Computed properties of ScZnAuC2 (P-4m2)

This crystal was derived from ScZnInC2 (P-4m2; itself a randomly generated crystal) by replacing In by Au.

Method
PBE: plane-wave DFT (VASP), gave the structure
MACE-MPA-0: machine-learned potential, relaxed for itself

Computing times, on virtual CPUs of a shared server
Method | k-points | One run
PBE (VASP) | 10×10×7 | 69 s on 1 CPU
MACE-MPA-0 | n/a | under 1 s on 1 CPU
One run is the wall time to compute the 5-atom cell from scratch, at fixed geometry with those k-points, plus any analysis of its bands, orbitals and charges, which differs between methods.

A machine-learned potential finds that this structure, once disturbed, distorts and gains at least 336 meV per atom. The density of states is a broadened average over interpolated bands, and can be 20% or more from the value at the Fermi level itself. The formation energy's elemental references include diamond-cubic C.

Structure
The crystal is tetragonal (P-4m2). Its primitive cell in JSON:
{"lattice_angstrom": [[3.9083, 0.0, 0.0], [0.0, 3.9083, 0.0], [0.0, 0.0, 4.9986]], "species": ["C", "C", "Sc", "Zn", "Au"], "fractional": [[0.0, 0.5, 0.2881], [0.5, 0.0, 0.7119], [0.5, 0.5, 0.5], [0.0, 0.0, 0.5], [0.0, 0.0, 0.0]]}

Stability
At 0 K, MACE-MPA-0 finds it unstable, with imaginary vibration at the zone centre (down to 148i cm⁻¹). In PBE it is unstable against its elements.

Properties
Property | PBE | MACE-MPA-0
Formation energy (eV/atom) | 0.848 | 0.742
Volume per atom (Å³) | 15.27 | 14.84
Density of states at E_F (states/eV per atom) | 0.65 | n/a

It has no band gap in PBE, and the states at the Fermi level are mainly C p and Au d.